Relaxed structures from a DFT study of one Ti atom on free-standing pristine graphene, at 4% biaxial tension

They can include metastable forms and reference structures, such as a clean host or a free molecule. Learned potentials proposed many of the starting structures, and made any amorphous part.

A slab (C72Ti), relaxed in r2SCAN+rVV10:
73
Lattice="15.3176 0 0 -7.6588 13.2655 0 0 0 14" pbc="T T F"
C 1.291 0.767 6.136
C 14.024 0.766 6.138
C -0.001 1.513 6.136
C 7.657 11.793 6.136
C -6.368 12.54 6.138
C 6.365 12.539 6.136
C 3.838 0.764 6.161
C 6.386 0.756 6.165
C 8.93 0.756 6.165
C 11.477 0.763 6.161
C 2.573 1.507 6.16
C 5.108 1.497 6.163
C 7.657 1.494 6.165
C 10.206 1.498 6.163
C 12.742 1.507 6.161
C -0.001 2.993 6.16
C 2.562 2.974 6.161
C 5.107 2.97 6.164
C 7.658 2.97 6.165
C 10.208 2.97 6.164
C 12.753 2.973 6.161
C -1.277 3.717 6.161
C 1.275 3.717 6.161
C 3.833 3.708 6.163
C 6.383 3.707 6.165
C 8.93 3.707 6.165
C 11.482 3.707 6.163
C -1.277 5.184 6.163
C 1.275 5.185 6.163
C 3.83 5.183 6.164
C 6.383 5.178 6.165
C 8.932 5.178 6.165
C 11.486 5.183 6.165
C -2.558 5.919 6.165
C -0.001 5.92 6.164
C 2.555 5.92 6.164
C 5.104 5.917 6.165
C 7.657 5.913 6.165
C 10.211 5.916 6.165
C -2.555 7.39 6.165
C -0.001 7.393 6.165
C 2.553 7.389 6.165
C 5.102 7.386 6.164
C 7.657 7.386 6.164
C 10.214 7.387 6.165
C -3.83 8.123 6.165
C -1.276 8.128 6.165
C 1.273 8.128 6.165
C 3.827 8.122 6.164
C 6.381 8.121 6.163
C 8.933 8.122 6.163
C -3.826 9.599 6.163
C -1.274 9.599 6.165
C 1.273 9.599 6.165
C 3.823 9.598 6.163
C 6.381 9.589 6.161
C 8.934 9.589 6.161
C -5.097 10.333 6.161
C -2.552 10.336 6.164
C -0.002 10.336 6.165
C 2.549 10.336 6.164
C 5.094 10.332 6.161
C 7.657 10.313 6.16
C -5.086 11.799 6.161
C -2.55 11.808 6.163
C -0.001 11.812 6.165
C 2.548 11.809 6.163
C 5.083 11.799 6.16
C -3.821 12.543 6.161
C -1.273 12.55 6.165
C 1.271 12.55 6.165
C 3.818 12.542 6.161
Ti -0.002 0.022 7.864

A slab (C72Ti), relaxed in r2SCAN+rVV10:
73
Lattice="15.3176 0 0 -7.6588 13.2655 0 0 0 14" pbc="T T F"
C 1.266 0.703 6.136
C -0.026 1.449 6.136
C 2.558 1.45 6.139
C -0.025 2.942 6.139
C 2.559 2.943 6.138
C 1.267 3.688 6.138
C 3.841 0.709 6.161
C 6.377 0.718 6.162
C 8.925 0.722 6.163
C 11.475 0.719 6.161
C 14.01 0.709 6.159
C 5.105 1.453 6.16
C 7.653 1.46 6.163
C 10.197 1.46 6.162
C 12.745 1.453 6.159
C 5.106 2.939 6.16
C 7.653 2.932 6.163
C 10.197 2.932 6.162
C 12.745 2.939 6.16
C -1.308 3.682 6.16
C 3.841 3.683 6.16
C 6.376 3.673 6.162
C 8.925 3.669 6.163
C 11.474 3.673 6.161
C -1.296 5.149 6.16
C 3.829 5.15 6.16
C 6.375 5.146 6.162
C 8.925 5.146 6.163
C 11.476 5.145 6.162
C 1.267 5.168 6.16
C -2.568 5.883 6.162
C -0.01 5.893 6.16
C 2.543 5.892 6.16
C 5.101 5.883 6.162
C 7.651 5.883 6.163
C 10.198 5.883 6.163
C -2.564 7.359 6.162
C -0.009 7.359 6.162
C 2.543 7.36 6.162
C 5.097 7.359 6.162
C 7.65 7.354 6.163
C 10.2 7.353 6.163
C -3.839 8.092 6.163
C -1.29 8.095 6.163
C 1.267 8.095 6.162
C 3.822 8.095 6.162
C 6.371 8.092 6.162
C 8.925 8.089 6.162
C -3.836 9.562 6.162
C -1.287 9.565 6.163
C 1.267 9.569 6.163
C 3.82 9.565 6.162
C 6.369 9.562 6.162
C 8.925 9.562 6.161
C -5.117 10.298 6.161
C -2.562 10.298 6.162
C -0.008 10.304 6.163
C 2.541 10.304 6.163
C 5.094 10.298 6.162
C 7.649 10.297 6.161
C -5.116 11.765 6.159
C -2.558 11.774 6.161
C -0.007 11.774 6.163
C 2.541 11.775 6.162
C 5.091 11.774 6.161
C 7.649 11.765 6.159
C -6.393 12.489 6.159
C -3.829 12.508 6.16
C -1.284 12.512 6.162
C 1.266 12.511 6.163
C 3.816 12.511 6.161
C 6.362 12.507 6.159
Ti 1.266 2.195 7.864
